Relaxed surfaces of Ag2CdSnIn2 (Fmm2)

Miller indices refer to the conventional cell with roughly a = 9.7 Å, b = 5.6 Å, c = 9.7 Å. A slab's termination, or an adsorbate's site, needn't be the most stable one. Unless it was free, the lattice is the bulk crystal's, which may come from another functional.

A (113) slab (10 Ag, 5 Cd, 10 In and 5 Sn atoms), relaxed in r2SCAN+rVV10 with the first 8 atoms held:
30
Lattice="5.5789 0 0 -1.3906 8.7197 0 0 0 26.4851" pbc="T T F"
Ag 2.795 6.71 11.228
Ag 0.003 -0.001 12.571
In 1.3 4.732 12.842
Cd 4.188 2.474 13.217
Sn 1.402 8.154 13.416
In 4.29 5.976 13.673
Ag 1.399 2.008 13.914
Ag 2.795 4.017 15.257
Ag 4.008 0.64 7.384
In -0.438 5.447 7.64
Sn 1.236 0.109 7.795
Cd 2.785 3.113 7.992
In 2.414 6.699 8.143
Ag -0.018 2.691 8.497
Ag 1.358 4.693 9.923
In 4.084 0.698 10.236
Cd -0.026 7.291 10.395
Sn 4.201 4.233 10.788
In 1.462 1.921 10.935
In 4.158 8.713 15.569
Sn -0.005 3.582 16.007
Cd 1.394 6.488 16.009
In 2.915 1.143 16.186
Ag 4.138 6.071 16.631
Ag 0.017 8.042 18.056
Cd 0.413 1.946 18.527
In 3.147 3.98 18.531
Ag 3.266 1.224 18.957
In 0.339 5.237 18.952
Sn 2.797 7.228 18.953

A (311) slab (10 Ag, 5 Cd, 10 In and 5 Sn atoms), relaxed in r2SCAN+rVV10 with the first 9 atoms held:
30
Lattice="5.5916 0 0 1.4128 8.7161 0 0 0 26.4627" pbc="T T F"
Cd 6.953 8.695 10.989
Ag 4.178 4.685 11.221
Ag 2.785 6.698 12.561
Sn 5.755 2.762 12.842
In 2.79 0.513 13.14
In 5.596 6.196 13.332
Cd 2.755 4.005 13.67
Ag 6.983 8.711 13.901
Ag 4.178 2.008 15.242
Sn 1.288 3.396 7.427
Ag 4.648 7.225 7.489
In 4.328 1.192 7.68
In 1.832 6.687 7.771
Cd 4.115 4.524 8.162
Ag 1.525 0.638 8.457
Ag 5.615 2.641 9.926
Sn 4.327 7.518 10.292
In 1.391 5.202 10.382
In 2.825 2.216 10.562
Sn 2.956 6.823 15.585
In 5.623 4.491 15.798
In 1.393 1.525 15.974
Cd 5.57 7.966 16.237
Ag 2.829 4.086 16.541
Ag 1.382 5.992 18.019
Sn 3.935 2.055 18.402
In 2.589 8.605 18.577
Cd 1.056 3.191 18.707
In 4.202 5.459 18.746
Ag 5.35 8.046 19.021

A (111) slab (8 Ag, 4 Cd, 8 In and 4 Sn atoms), relaxed in r2SCAN+rVV10 with the first 12 atoms held:
24
Lattice="5.5916 0 0 -1.3929 5.4022 0 0 0 30.3614" pbc="T T F"
In 1.398 1.907 11.525
Ag 4.178 1.08 11.929
Sn 4.362 4.008 12.382
Cd 1.362 4.676 13.717
Ag 2.785 2.163 14.091
In 0.005 1.344 14.511
In 4.203 4.072 15.85
Ag 1.392 3.245 16.254
Sn 2.969 0.771 16.707
Cd -0.031 1.439 18.042
Ag -0.001 4.328 18.416
In 2.81 3.509 18.836
In 2.843 4.463 7.163
Ag 0.053 4.245 7.623
Sn 1.391 1.705 8.068
Cd 4.088 2.359 9.263
Ag 4.164 5.308 9.815
In 1.398 4.597 10.184
In 2.819 0.822 20.138
Ag 0.02 0.068 20.568
Sn 0.112 3.025 21.165
Cd 2.804 3.622 22.319
Ag 4.111 1.084 22.723
In 1.355 0.848 23.216

A (011) slab (10 Ag, 5 Cd, 10 In and 5 Sn atoms), relaxed in r2SCAN+rVV10 with the first 8 atoms held:
30
Lattice="5.5916 0 0 0 9.6613 0 0 0 25.566" pbc="T T F"
Cd 2.755 4.831 11.111
Sn 4.362 0 12.037
Ag 2.785 2.415 12.739
In 0.005 3.336 12.748
In 0.005 6.326 12.748
Ag 2.785 7.246 12.739
Cd 1.362 0 13.529
Sn 2.969 4.831 14.455
Sn 1.415 0 7.542
In 2.788 3.217 7.783
In 2.788 6.444 7.783
Ag 0.013 2.43 7.964
Ag 0.013 7.231 7.964
Cd 4.117 0 8.533
Sn 0.187 4.831 9.519
Ag 4.146 2.411 10.328
Ag 4.146 7.251 10.328
In 1.381 1.515 10.396
In 1.381 8.147 10.396
In 4.221 1.49 15.081
In 4.221 8.172 15.081
Ag 1.433 2.364 15.17
Ag 1.433 7.298 15.17
Cd 5.591 4.831 15.979
Sn 1.494 0 17.175
Ag 5.538 2.445 17.52
Ag 5.538 7.216 17.52
In 2.807 3.234 17.679
In 2.807 6.427 17.679
Cd 4.197 0 18.056

A (511) slab (12 Ag, 6 Cd, 12 In and 6 Sn atoms), relaxed in r2SCAN+rVV10 with the first 15 atoms held:
36
Lattice="5.5916 0 0 -1.373 13.0209 0 0 0 25.0109" pbc="T T F"
Cd -0.051 1.171 10.633
Ag 2.785 8.07 10.789
In 4.203 10.666 10.835
In 0.005 7.737 11.647
Ag 1.392 10.316 11.686
Sn 0.163 4.277 11.874
Cd 2.755 5.663 12.428
In 2.79 2.137 12.629
Ag -0.001 12.562 12.583
In 2.81 12.229 13.441
Ag -0.021 1.787 13.48
Sn 2.969 8.768 13.668
Cd -0.031 10.154 14.222
Ag 4.178 4.033 14.377
In 0.005 6.628 14.423
Ag 1.546 12.147 7.427
In 4.205 1.65 7.5
In 4.342 11.724 7.881
Ag 1.393 1.343 8.155
Sn 4.535 8.577 8.532
Cd 1.677 9.716 8.682
Ag 0 3.6 9.024
In 1.351 6.151 9.149
In 2.792 3.346 9.759
Ag 4.16 5.864 9.83
Sn 1.592 12.893 10.23
Ag 2.789 6.313 15.212
In 1.346 3.565 15.337
Sn 1.191 0.176 15.624
Cd 3.887 1.537 15.953
Ag 1.395 8.517 16.274
In 2.531 11.238 16.334
Ag -0.334 10.658 16.906
In 4.22 8.01 17.054
Sn 3.724 4.412 17.254
Cd 0.857 5.785 17.395

A (115) slab (12 Ag, 6 Cd, 12 In and 6 Sn atoms), relaxed in r2SCAN+rVV10 with the first 15 atoms held:
36
Lattice="5.5789 0 0 1.4015 13.0179 0 0 0 25.0385" pbc="T T F"
In 1.498 3.383 10.643
Ag 4.191 10.326 10.798
Cd 2.798 12.881 10.919
Sn 1.402 9.948 11.741
Ag 5.587 12.569 11.697
In 1.3 6.481 11.885
In 4.29 7.869 12.442
Ag 5.582 1.794 12.597
Cd 4.188 4.349 12.718
Sn 2.792 1.416 13.54
Ag 1.399 4.037 13.496
In 4.092 10.966 13.684
In 1.503 12.355 14.241
Ag 2.795 6.28 14.395
Cd 1.402 8.835 14.517
Ag 4.021 1.348 7.464
Cd 2.757 3.832 7.632
Sn 1.232 0.918 8.084
Ag 5.548 3.584 8.166
In 2.327 10.612 8.487
In 5.18 11.913 8.661
Ag 1.377 5.862 9.025
Cd 5.622 8.392 9.184
Sn 4.196 5.634 9.756
Ag 2.806 8.116 9.83
In 4.079 2.017 10.242
Ag 4.172 8.562 15.213
Sn 5.569 5.772 15.369
In 5.755 2.433 15.774
In 2.989 3.777 16.141
Ag 5.539 10.789 16.242
Cd 3.042 0.435 16.456
Ag 1.701 12.892 16.948
Sn 2.728 10.193 17.106
In 3.142 6.682 17.41
In 5.95 8.047 17.557

A (112) slab (14 Ag, 7 Cd, 14 In and 7 Sn atoms), relaxed in r2SCAN+rVV10 with the first 16 atoms held:
42
Lattice="5.5789 0 0 0.0055 13.6872 0 0 0 26.3763" pbc="T T F"
In 1.498 0.523 11.164
Sn 4.188 2.71 11.339
Cd 0.005 5.73 11.74
In 2.696 8.017 11.816
Ag 2.795 5.136 12.333
Ag 0.008 11.98 12.333
In 0.107 9.073 12.875
Sn 2.798 11.26 13.05
Cd 4.188 0.593 13.451
In 1.3 2.88 13.527
Ag 1.399 -0.001 14.044
Ag 4.191 6.843 14.044
In 4.29 3.936 14.586
Sn 1.402 6.123 14.761
Cd 2.798 9.143 15.162
In 5.488 11.43 15.238
Ag 4.123 13.546 7.402
In 3.609 10.817 7.668
Sn 1.321 13.12 7.875
Cd 2.813 2.195 8.422
In 5.138 4.602 8.632
Ag 0.002 1.742 8.895
Ag 2.672 8.526 8.957
In 2.446 5.768 9.321
Sn 5.513 7.893 9.587
Cd 1.254 10.89 9.857
In 4.095 13.102 10.212
Ag 1.403 3.421 10.641
Ag 4.128 10.276 10.639
Ag 2.852 1.702 15.744
Ag 5.558 8.581 15.717
In 2.891 12.467 16.154
Sn 0.129 1.139 16.521
Cd 1.418 4.027 16.971
In 4.484 6.212 17.226
Ag 4.21 3.473 17.456
Ag 1.439 10.199 17.482
In 1.707 7.296 17.85
Sn 4.201 9.313 18.206
Cd 0.242 12.552 18.437
In 3.331 1.057 18.685
Ag 3.074 11.961 18.893

A (211) slab (12 Ag, 6 Cd, 12 In and 6 Sn atoms), relaxed in r2SCAN+rVV10 with the first 15 atoms held:
36
Lattice="5.5916 0 0 0.0199 13.6717 0 0 0 24.2471" pbc="T T F"
Cd 1.362 7.391 10.113
In 4.203 9.606 10.211
In 2.81 12.617 10.618
Sn 0.163 1.21 10.767
Ag 2.785 5.125 11.263
Ag 5.591 11.961 11.263
Cd 2.755 2.266 11.821
In 5.596 4.481 11.92
In 4.203 7.493 12.327
Sn 1.576 9.757 12.476
Ag 4.178 0 12.972
Ag 1.392 6.836 12.972
Cd 4.167 10.813 13.53
In 1.417 13.028 13.629
In 0.005 2.368 14.036
In 0.124 8.514 7.362
Sn 3.212 11.455 7.729
Ag 2.916 8.511 7.898
Ag 0.093 1.634 7.958
In 2.868 0.993 8.248
Cd 0.338 12.546 8.253
In 1.279 4.113 8.912
Sn 4.29 6.248 9.099
Ag 4.064 3.356 9.464
Ag 1.353 10.19 9.589
Sn 2.967 4.667 14.173
Ag 2.829 1.76 14.658
Ag 5.574 8.547 14.763
Cd 0.014 5.734 15.276
In 2.813 7.774 15.358
In 1.119 10.99 15.859
Sn 3.94 13.093 16.015
Ag 3.85 10.275 16.209
Ag 1.354 3.454 16.365
Cd 0.979 0.586 16.583
In 4.18 3.425 16.893

A (001) slab (6 Ag, 3 Cd, 6 In and 3 Sn atoms), relaxed in r2SCAN+rVV10 with the first 6 atoms held:
18
Lattice="5.5789 0 0 2.7867 4.833 0 0 0 27.3697" pbc="T T F"
Cd 4.183 2.417 12.045
Ag 2.789 0 12.884
Ag 1.393 2.417 12.884
Sn 0 0 13.9
In 2.888 1.669 15.324
In 5.477 3.164 15.324
Cd 0 0 7.472
Ag 2.789 0 8.098
Ag 1.393 2.417 8.098
Sn 4.183 2.417 8.692
In 1.293 0.747 10.538
In 7.073 4.086 10.538
Cd 0 0 16.997
Ag 2.789 0 17.677
Ag 1.393 2.417 17.677
Sn 4.183 2.417 19.006
In 1.357 0.784 20.242
In 7.009 4.049 20.242

A (112) slab (14 Ag, 7 Cd, 14 In and 7 Sn atoms), relaxed in r2SCAN+rVV10 with the first 14 atoms held:
42
Lattice="5.5789 0 0 0.0055 13.6872 0 0 0 25.9752" pbc="T T F"
Ag 0.003 1.723 11.214
Ag 2.795 8.567 11.214
In 2.894 5.66 11.756
Sn 0.005 7.847 11.932
Cd 1.402 10.867 12.333
In 4.092 13.154 12.408
Ag 1.399 3.43 12.925
Ag 4.191 10.273 12.925
In 1.498 0.523 13.467
Sn 4.188 2.71 13.643
Cd 0.005 5.73 14.044
In 2.696 8.017 14.119
Ag 2.795 5.136 14.636
Ag 0.008 11.98 14.636
Cd 5.527 12.196 7.49
In 2.271 1.155 7.568
Ag 2.699 11.96 7.917
Ag 5.38 5.102 7.956
In 5.146 2.348 8.18
Sn 2.607 4.472 8.222
In 1.309 9.64 8.866
Cd 4.221 7.446 8.968
Ag 1.427 6.855 9.423
Ag 4.149 0.027 9.556
In 4.295 10.735 10.026
Sn 1.411 13.083 10.391
Cd 2.769 2.523 10.524
In 5.509 4.579 10.766
In 0.079 9.002 15.005
Sn 2.783 11.351 15.293
Cd 4.214 0.579 15.699
In 1.245 2.917 15.923
Ag 1.389 0.04 16.275
Ag 4.112 6.861 16.431
In 4.207 3.963 17.008
Sn 1.295 6.006 17.005
Cd 3.057 9.288 17.506
Ag 0.308 8.605 17.753
In 0.375 11.362 17.904
Ag 2.921 1.668 17.983
In 3.148 12.453 18.417
Sn 0.031 0.738 18.691

A (100) slab (6 Ag, 3 Cd, 6 In and 3 Sn atoms), relaxed in r2SCAN+rVV10 with the first 6 atoms held:
18
Lattice="5.5916 0 0 2.8057 4.8367 0 0 0 27.3969" pbc="T T F"
In 4.183 2.41 12.031
Ag 6.964 2.401 12.951
Ag 5.571 4.819 12.951
In 8.382 4.828 13.871
Sn 2.949 1.699 15.366
Cd 5.54 3.191 15.366
In 8.368 4.82 7.414
Ag 6.954 2.391 8.153
Ag 5.558 4.815 8.153
In 4.162 2.397 8.82
Sn 7.131 4.107 10.537
Cd 1.309 0.754 10.557
In 8.356 4.813 16.949
Ag 6.955 2.404 17.75
Ag 5.569 4.81 17.75
In 4.065 2.341 19.156
Cd 1.039 0.598 20.048
Sn 6.778 3.904 20.273

A (301) slab (14 Ag, 7 Cd, 14 In and 7 Sn atoms), relaxed in r2SCAN+rVV10 with the first 16 atoms held:
42
Lattice="5.5816 0 0 0 15.3176 0 0 0 24.5114" pbc="T T F"
In 0 2.012 10.596
Ag 1.395 4.618 10.7
Ag 4.186 4.618 10.7
In 0 7.19 10.815
Cd 0 10.773 11.199
Sn 2.791 9.013 11.784
In 2.791 12.731 12.124
Ag 1.395 0.02 12.228
Ag 4.186 0.02 12.228
In 2.791 2.592 12.343
Cd 2.791 6.175 12.727
Sn 0 4.415 13.312
In 0 8.133 13.652
Ag 1.395 10.739 13.756
Ag 4.186 10.739 13.756
In 0 13.312 13.871
In 0 1.123 7.713
Sn 0 7.13 7.661
In 0 11.376 7.847
Ag 1.402 13.927 7.947
Ag 4.18 13.927 7.947
Cd 0 4.181 8.026
Sn 2.791 3.177 8.504
In 2.791 6.539 8.895
Ag 1.398 9.194 9.157
Ag 4.183 9.194 9.157
In 2.791 11.719 9.2
Cd 2.791 0.424 9.634
Sn 0 13.595 10.471
Cd 0 1.615 14.108
Sn 2.791 15.047 14.907
In 2.791 3.655 15.288
Ag 1.392 6.184 15.34
Ag 4.189 6.184 15.34
In 2.791 8.716 15.402
Cd 2.791 12.226 15.852
Sn 0 11.261 16.454
Ag 1.391 1.541 16.607
Ag 4.191 1.541 16.607
In 0 4.017 16.682
Cd 0 8.341 16.721
In 0 14.338 16.793

A (117) slab (16 Ag, 8 Cd, 16 In and 8 Sn atoms), relaxed in r2SCAN+rVV10 with the first 19 atoms held:
48
Lattice="5.5789 0 0 -1.3852 17.5958 0 0 0 25.7434" pbc="T T F"
Sn 4.188 6.032 10.979
Cd 2.798 13.512 11.193
Ag 4.191 10.958 11.333
In 4.087 2.598 11.477
In 1.498 4.036 11.889
Ag 0.008 13.281 11.999
Sn 1.402 10.678 12.31
Cd 1.396 0.562 12.523
Ag 1.404 15.604 12.664
In 1.3 7.244 12.808
In 4.29 8.682 13.22
Ag 4.186 0.332 13.33
Sn 4.194 15.324 13.641
Cd 4.188 5.209 13.854
Ag 0.003 2.655 13.995
In 4.092 11.89 14.139
In 1.503 13.328 14.551
Ag 1.399 4.978 14.66
Sn 2.792 2.375 14.972
Cd 4.104 17.095 7.542
Ag -0.182 14.616 7.616
Ag 1.327 16.916 8.102
Sn 2.612 14.277 8.27
Ag 4.113 1.688 8.711
Cd 2.771 4.217 8.755
In 2.329 10.941 9.035
In -0.379 12.303 9.053
Ag -0.04 4.034 9.334
Sn 1.332 1.506 9.403
Cd 0.048 8.804 9.962
Ag 1.383 6.311 10.058
In -0.168 15.594 10.321
Ag 2.848 8.595 10.628
In 2.829 16.986 10.596
Cd 1.332 9.827 15.188
Ag 2.771 7.287 15.308
In 1.608 16.566 15.768
Ag 4.108 9.645 15.903
In 0.251 0.396 15.96
Sn -0.048 6.869 16.331
Cd 4.401 14.604 16.618
Ag -0.08 11.939 16.716
In 0.008 3.49 16.896
Ag 1.662 14.11 17.185
In 2.868 4.876 17.27
Sn 2.663 11.421 17.645
In 3.088 7.95 18.268
In 0.302 9.327 18.323

A (110) slab (10 Ag, 5 Cd, 10 In and 5 Sn atoms), relaxed in r2SCAN+rVV10:
30
Lattice="5.5789 0 0 0 9.6906 0 0 0 25.5618" pbc="T T F"
In 2.704 0.087 7.489
Sn 1.344 6.54 7.843
Ag 4.139 2.432 7.999
Cd 1.436 3.381 8.004
Ag 4.089 7.314 7.954
In 0.031 9.661 8.504
In 4.154 4.843 9.371
Ag 0.032 2.378 10.364
Ag 0.002 7.245 10.362
Cd 2.776 8.084 10.412
Sn 2.839 1.386 10.573
In 1.565 4.858 10.976
In 5.524 9.65 11.979
Ag 1.399 2.574 12.781
Cd 4.188 3.303 12.781
Sn 4.188 6.228 12.781
Ag 1.399 7.207 12.781
In 2.853 9.65 13.583
In 1.232 4.858 14.586
Sn 5.537 1.386 14.988
Cd 0.022 8.084 15.15
Ag 2.766 2.378 15.198
Ag 2.795 7.245 15.2
In 4.223 4.843 16.191
In 2.766 9.661 17.058
Ag 4.237 2.432 17.563
Cd 1.362 3.381 17.558
Ag 4.287 7.314 17.608
Sn 1.454 6.54 17.719
In 0.094 0.087 18.073

A (115) slab (12 Ag, 6 Cd, 12 In and 6 Sn atoms), relaxed in r2SCAN+rVV10 with the first 15 atoms held:
36
Lattice="5.5789 0 0 1.4015 13.0179 0 0 0 25.0489" pbc="T T F"
Ag 5.582 3.597 10.61
Sn 1.396 0.976 10.653
In 2.696 10.527 10.798
In 5.686 11.915 11.354
Ag 1.399 5.84 11.509
Cd 5.584 8.395 11.63
Ag 2.795 8.083 12.409
Sn 4.188 5.462 12.452
In 4.087 1.995 12.597
In 1.498 3.383 13.153
Ag 4.191 10.326 13.308
Cd 2.798 12.881 13.429
Ag 5.587 12.569 14.207
Sn 1.402 9.948 14.251
In 1.3 6.481 14.395
In 2.231 1.808 7.586
In 5.084 3.313 7.634
Ag 2.646 9.901 8.082
Cd 1.407 12.478 8.081
Ag 4.196 12.178 8.694
Sn 5.476 9.577 8.803
In 5.331 6.106 9.014
In 2.592 7.404 9.382
Ag 4.199 1.347 9.753
Cd 2.778 3.965 9.836
In 4.286 7.742 14.826
Ag 5.551 1.78 15.117
Cd 4.173 4.283 15.341
Sn 2.732 1.462 15.873
Ag 1.38 4.027 15.976
In 4.586 10.952 16.461
In 1.842 12.199 16.577
Ag 2.784 6.262 16.907
Cd 1.535 8.841 17.074
Sn 5.592 5.904 17.615
Ag 4.352 8.45 17.57

A (315) slab (14 Ag, 7 Cd, 14 In and 7 Sn atoms), relaxed in r2SCAN+rVV10 with the first 16 atoms held:
42
Lattice="8.8299 0 0 -2.6497 9.2958 0 0 0 25.4276" pbc="T T F"
Ag 4.408 3.768 10.71
Sn 5.405 6.564 10.748
Ag 2.644 5.779 11.505
Cd 1.744 3.011 11.613
In 7.133 3.767 11.861
In 7.89 0.512 11.975
Sn 4.526 1.29 12.34
Ag 0.88 7.79 12.301
Ag 1.765 0.505 13.097
Cd -1.784 7.032 13.204
In 3.605 7.788 13.453
In 4.362 4.534 13.567
Ag 0.001 2.516 13.893
Sn 0.998 5.312 13.932
Ag 7.067 4.526 14.689
Cd 6.167 1.758 14.796
In 4.258 6.899 7.553
Sn 1.063 7.225 7.721
Ag -0.149 4.648 7.831
Ag -1.76 6.89 8.339
Cd 5.991 4.225 8.386
In 2.58 4.527 8.556
In 3.673 1.613 8.707
Sn 0.298 2.243 9.154
Ag 5.335 8.975 9.16
Ag 6.27 1.78 9.884
Cd 2.637 8.353 10.012
In -0.746 8.961 10.158
In -0.026 5.775 10.49
In 2.767 2.489 14.894
In 0.842 8.555 15.281
Sn -2.492 9.1 15.453
Ag 5.195 6.437 15.564
Ag 3.568 8.616 16.249
Cd 2.47 6.078 16.478
In -0.991 6.613 16.847
In 0.247 3.84 16.869
Ag 4.516 1.365 17.052
Sn 5.806 4.162 17.292
Ag 3.003 3.606 17.537
Cd 1.743 1.048 17.655
In 7.398 1.402 17.829
